Relaxed structures: R-3m RbNdS2(10-11) on F-43m AlP(110)

4 cells of RbNdS2(10-11) on 6 of AlP(110), with [01-1-1] along [1-10]; the film is strained by +1.5% and −3.8% in the plane and +0.4% along its normal. The learned potential PET-MAD placed the film on the substrate, for up to three pairs of terminations. DFT then relaxed up to 6 Å on each side of the interface, with the rest of the substrate held and the rest of the film rigid, and the same atoms of each slab alone.

The interface (60 Al, 24 Nd, 60 P, 24 Rb and 48 S atoms), relaxed in r2SCAN+rVV10:
216
Lattice="-7.7267 0 0 -3.8633 -16.3908 0 0 0 56" pbc="T T F"
P -7.732 -15.168 7.352
P -3.868 -15.168 7.352
P -7.732 -9.705 7.352
P -3.868 -9.705 7.352
P -7.732 -4.241 7.352
P -3.868 -4.241 7.352
Al -9.663 -14.065 7.96
Al -5.799 -14.065 7.96
Al -9.663 -8.601 7.96
Al -5.799 -8.601 7.96
Al -5.799 -3.137 7.96
Al -1.936 -3.137 7.96
Al -7.728 -16.388 9.375
Al -3.864 -16.388 9.375
Al -7.728 -10.924 9.375
Al -3.864 -10.924 9.375
Al -7.728 -5.461 9.375
Al -3.864 -5.461 9.375
P -9.66 -12.292 9.469
P -5.797 -12.292 9.469
P -5.797 -6.829 9.469
P -1.934 -6.829 9.469
P -5.797 -1.365 9.469
P -1.934 -1.365 9.469
P -7.727 -15.049 11.368
P -3.863 -15.049 11.368
Al -9.657 -13.674 11.407
Al -5.794 -13.674 11.407
P -7.727 -9.585 11.368
P -3.863 -9.585 11.368
Al -9.657 -8.21 11.407
Al -5.794 -8.21 11.407
P -7.727 -4.122 11.368
P -3.863 -4.122 11.368
Al -5.794 -2.747 11.407
Al -1.93 -2.747 11.407
P -9.658 -12.293 13.315
P -5.795 -12.293 13.315
Al -7.727 -10.927 13.315
Al -3.863 -10.927 13.315
P -5.795 -6.83 13.315
P -1.932 -6.83 13.315
Al -7.727 -5.464 13.315
Al -3.863 -5.464 13.315
P -5.795 -1.366 13.315
P -1.932 -1.366 13.315
Al -3.863 0 13.315
Al 0 0 13.315
P -7.727 -15.025 15.246
P -3.863 -15.025 15.246
Al -9.658 -13.659 15.246
Al -5.795 -13.659 15.246
P -7.727 -9.561 15.246
P -3.863 -9.561 15.246
Al -5.795 -8.195 15.246
Al -1.932 -8.195 15.246
P -7.727 -4.098 15.246
P -3.863 -4.098 15.246
Al -5.795 -2.732 15.246
Al -1.932 -2.732 15.246
P -9.658 -12.293 17.178
P -5.795 -12.293 17.178
Al -7.727 -10.927 17.178
Al -3.863 -10.927 17.178
P -5.795 -6.83 17.178
P -1.932 -6.83 17.178
Al -7.727 -5.464 17.178
Al -3.863 -5.464 17.178
P -5.795 -1.366 17.178
P -1.932 -1.366 17.178
Al -3.863 0 17.178
Al 0 0 17.178
P -7.727 -15.025 19.109
P -3.863 -15.025 19.109
Al -9.658 -13.659 19.109
Al -5.795 -13.659 19.109
P -7.727 -9.561 19.109
P -3.863 -9.561 19.109
Al -5.795 -8.195 19.109
Al -1.932 -8.195 19.109
P -7.727 -4.098 19.109
P -3.863 -4.098 19.109
Al -5.795 -2.732 19.109
Al -1.932 -2.732 19.109
P -5.785 -12.297 21.029
Al -7.736 -10.96 20.995
P -5.789 -6.83 21.027
Al -7.727 -5.446 21.045
Al -3.851 -5.444 21.04
P -1.927 -1.371 21.047
Al -3.883 -0.028 21.005
Al -11.576 -16.389 21.071
P -9.667 -12.318 21.072
Al -3.857 -10.933 21.058
P -1.933 -6.856 21.102
P -5.802 -1.412 21.086
P -7.743 -14.972 22.863
Al -5.781 -8.253 22.926
P -3.871 -15.055 23.028
Al -5.778 -13.676 22.97
P -7.747 -9.593 22.951
P -7.712 -4.026 23
P -3.819 -4.033 23
Al -9.72 -13.674 23.056
P -3.897 -9.664 23.074
Al -1.988 -8.275 23.05
Al -1.89 -2.597 23.085
Al -5.762 -2.648 23.151
Al -7.763 -11.519 24.275
Al -3.878 -5.913 24.338
Al -7.713 -5.888 24.359
Al -3.779 -0.238 24.455
Al -4.022 -11.209 24.948
P -5.802 -7.005 24.907
P -5.919 -12.592 25.014
Al -11.505 -16.326 25.057
P -9.706 -12.422 25.082
P -1.937 -6.977 25.082
P -5.692 -1.315 25.099
P -1.854 -1.312 25.054
Rb -7.406 -9.345 26.708
Rb -1.866 -3.96 26.907
S -3.65 -15.248 27.089
S -4.281 -10.664 27.148
S -6.838 -3.087 27.839
S -5.713 -7.074 28.012
Nd -10.28 -12.823 28.223
Nd -5.65 -0.704 28.32
Nd -3.53 -8.478 28.663
Nd -4.914 -4.664 28.822
S -8.355 -14.514 29.275
S -9.18 -10.372 29.391
S -3.523 -2.216 29.382
S -2.456 -6.066 29.517
Rb -5.525 -15.893 29.772
Rb -6.402 -11.81 29.858
Rb -7.491 -7.622 30.429
Rb -8.481 -3.406 30.46
S -3.675 -13.093 30.857
S -6.616 -0.76 31.027
S -4.64 -9.016 31.124
S -5.721 -4.881 31.358
Nd -9.338 -14.739 31.958
Nd -2.557 -10.695 32.018
Nd -3.534 -6.535 32.138
Nd -4.522 -2.384 32.082
S -7.239 -16.377 33.029
S -8.204 -12.279 33.029
S -9.17 -8.181 33.029
S -2.409 -4.084 33.029
Rb -5.475 -13.707 33.858
Rb -6.441 -9.609 33.858
Rb -7.407 -5.511 33.858
Rb -0.646 -1.414 33.858
S -10.469 -15.134 34.686
S -3.708 -11.037 34.686
S -4.674 -6.939 34.686
S -5.639 -2.841 34.686
Nd -9.312 -12.608 35.66
Nd -2.552 -8.511 35.66
Nd -3.517 -4.413 35.66
Nd -4.483 -0.315 35.66
S -7.189 -14.177 36.632
S -8.154 -10.08 36.632
S -9.12 -5.982 36.632
S -2.359 -1.884 36.632
Rb -4.459 -15.605 37.461
Rb -5.425 -11.507 37.461
Rb -6.391 -7.409 37.461
Rb -7.357 -3.312 37.461
S -10.418 -12.935 38.289
S -3.657 -8.837 38.289
S -4.623 -4.739 38.289
S -5.589 -0.642 38.289
Nd -8.296 -14.506 39.262
Nd -9.262 -10.409 39.262
Nd -2.501 -6.311 39.262
Nd -3.467 -2.213 39.262
S -6.172 -16.075 40.234
S -7.138 -11.978 40.234
S -8.104 -7.88 40.234
S -1.343 -3.782 40.234
Rb -4.409 -13.405 41.064
Rb -5.375 -9.307 41.064
Rb -6.341 -5.21 41.064
Rb -7.306 -1.112 41.064
S -9.402 -14.833 41.892
S -2.641 -10.735 41.892
S -3.607 -6.637 41.892
S -4.573 -2.54 41.892
Nd -8.234 -12.371 42.908
Nd -9.22 -8.268 42.921
Nd -2.439 -4.176 42.908
Nd -3.426 -0.073 42.921
S -7.012 -9.885 43.832
S -1.217 -1.69 43.832
S -6.053 -14.007 43.854
S -7.984 -5.812 43.854
Rb -4.225 -11.294 44.8
Rb -6.157 -3.098 44.8
Rb -11.012 -15.318 44.878
Rb -5.217 -7.122 44.878
S -9.167 -12.654 45.616
S -3.372 -4.458 45.616
S -2.474 -8.536 45.67
S -4.406 -0.341 45.67
Nd -7.948 -10.172 46.45
Nd -2.153 -1.976 46.45
Nd -6.917 -14.218 46.521
Nd -8.849 -6.022 46.521
S -5.992 -11.815 47.518
S -7.924 -3.619 47.518
S -5.111 -16.022 47.6
S -7.042 -7.827 47.6
Rb -4.346 -9.259 48.505
Rb -6.278 -1.064 48.505

The strained slab of R-3m RbNdS2(10-11) alone (24 Nd, 24 Rb and 48 S atoms), relaxed in r2SCAN+rVV10:
96
Lattice="-7.7267 0 0 -3.8633 -16.3908 0 0 0 35.84" pbc="T T F"
Rb -7.328 -9.622 6.955
Rb -1.534 -1.426 6.956
S -4.634 -11.048 7.893
S -6.567 -2.853 7.893
S -3.737 -15.248 7.958
S -5.667 -7.053 7.957
Nd -10.598 -12.862 9.018
Nd -4.804 -4.667 9.018
Nd -3.779 -8.713 9.081
Nd -5.711 -0.518 9.081
S -9.253 -10.344 9.805
S -3.459 -2.148 9.805
S -8.362 -14.428 9.872
S -2.567 -6.232 9.872
Rb -5.577 -15.791 10.63
Rb -6.521 -11.785 10.551
Rb -7.508 -7.595 10.629
Rb -8.453 -3.588 10.553
S -3.741 -13.069 11.608
S -4.707 -8.998 11.628
S -5.673 -4.874 11.607
S -6.639 -0.802 11.629
Nd -9.309 -14.716 12.528
Nd -2.529 -10.623 12.519
Nd -3.514 -6.521 12.528
Nd -4.46 -2.428 12.519
S -7.195 -16.355 13.49
S -8.161 -12.258 13.49
S -9.127 -8.16 13.49
S -2.366 -4.062 13.49
Rb -5.432 -13.685 14.319
Rb -6.397 -9.587 14.319
Rb -7.363 -5.49 14.319
Rb -0.603 -1.392 14.319
S -10.425 -15.113 15.147
S -3.664 -11.015 15.147
S -4.63 -6.917 15.147
S -5.596 -2.82 15.147
Nd -9.269 -12.587 16.12
Nd -2.508 -8.489 16.12
Nd -3.474 -4.391 16.12
Nd -4.44 -0.294 16.12
S -7.145 -14.156 17.093
S -8.111 -10.058 17.093
S -9.077 -5.96 17.093
S -2.316 -1.863 17.093
Rb -4.416 -15.583 17.922
Rb -5.381 -11.485 17.922
Rb -6.347 -7.388 17.922
Rb -7.313 -3.29 17.922
S -10.375 -12.913 18.75
S -3.614 -8.815 18.75
S -4.58 -4.718 18.75
S -5.546 -0.62 18.75
Nd -8.253 -14.485 19.723
Nd -9.219 -10.387 19.723
Nd -2.458 -6.289 19.723
Nd -3.424 -2.192 19.723
S -6.129 -16.054 20.695
S -7.095 -11.956 20.695
S -8.061 -7.858 20.695
S -1.3 -3.761 20.695
Rb -4.365 -13.383 21.525
Rb -5.331 -9.286 21.525
Rb -6.297 -5.188 21.525
Rb -7.263 -1.09 21.525
S -9.359 -14.811 22.353
S -2.598 -10.713 22.353
S -3.564 -6.616 22.353
S -4.53 -2.518 22.353
Nd -8.191 -12.35 23.369
Nd -9.177 -8.247 23.382
Nd -2.396 -4.154 23.369
Nd -3.382 -0.051 23.382
S -6.009 -13.986 24.315
S -6.969 -9.864 24.293
S -7.941 -5.79 24.315
S -1.174 -1.668 24.293
Rb -10.968 -15.296 25.339
Rb -4.181 -11.272 25.261
Rb -5.173 -7.101 25.339
Rb -6.113 -3.077 25.261
S -9.124 -12.632 26.077
S -2.43 -8.514 26.131
S -3.329 -4.437 26.077
S -4.362 -0.319 26.131
Nd -7.905 -10.15 26.911
Nd -2.11 -1.955 26.911
Nd -6.873 -14.196 26.982
Nd -8.805 -6.001 26.982
S -5.949 -11.793 27.98
S -7.88 -3.598 27.98
S -5.067 -16.001 28.061
S -6.999 -7.805 28.061
Rb -4.303 -9.238 28.966
Rb -6.235 -1.042 28.966
